Relaxed point defects in Ru (P63/mmc)

Each is one defect in a periodic cell, named by the atoms that it adds and removes. Nearby atoms may have rearranged, and its site needn't be the most stable one. Unless it was free, the lattice is the bulk crystal's, which may come from another functional.

One Ru vacancy (Ru47), relaxed in r2SCAN:
47
Lattice="8.113 4.6841 0 -8.113 4.6841 0 2.7043 4.6841 8.5211" pbc="T T T"
Ru -4.059 3.905 1.065
Ru -1.35 3.893 1.068
Ru 1.35 3.893 1.062
Ru 4.059 3.905 1.065
Ru -5.419 6.248 1.068
Ru -2.704 6.245 1.058
Ru 0 6.242 1.065
Ru 2.704 6.245 1.072
Ru 5.419 6.248 1.062
Ru -1.345 8.595 1.068
Ru 1.345 8.595 1.062
Ru -0.001 3.088 3.187
Ru 2.694 3.119 3.194
Ru -4.052 5.46 3.2
Ru -1.351 5.471 3.2
Ru 1.351 5.469 3.195
Ru 4.053 5.461 3.195
Ru 6.792 5.482 3.187
Ru -2.711 7.805 3.2
Ru 0.002 7.817 3.194
Ru 2.709 7.806 3.195
Ru 5.417 7.8 3.194
Ru 1.322 10.167 3.187
Ru 1.349 3.905 5.326
Ru -2.704 6.245 5.326
Ru 0.005 6.246 5.324
Ru 2.704 6.245 5.338
Ru 5.409 6.242 5.326
Ru -4.06 8.591 5.324
Ru -1.349 8.591 5.328
Ru 1.355 8.589 5.326
Ru 4.055 8.583 5.324
Ru 6.762 8.583 5.328
Ru 0 10.929 5.313
Ru 2.7 10.93 5.328
Ru 1.382 5.483 7.464
Ru 4.026 5.482 7.464
Ru -2.698 7.805 7.452
Ru 0.01 7.803 7.457
Ru 2.705 7.772 7.464
Ru 5.401 7.8 7.457
Ru 8.108 7.806 7.456
Ru -1.349 10.145 7.456
Ru 6.756 10.144 7.452
Ru 1.354 10.154 7.456
Ru 4.055 10.155 7.452
Ru 2.702 12.501 7.457
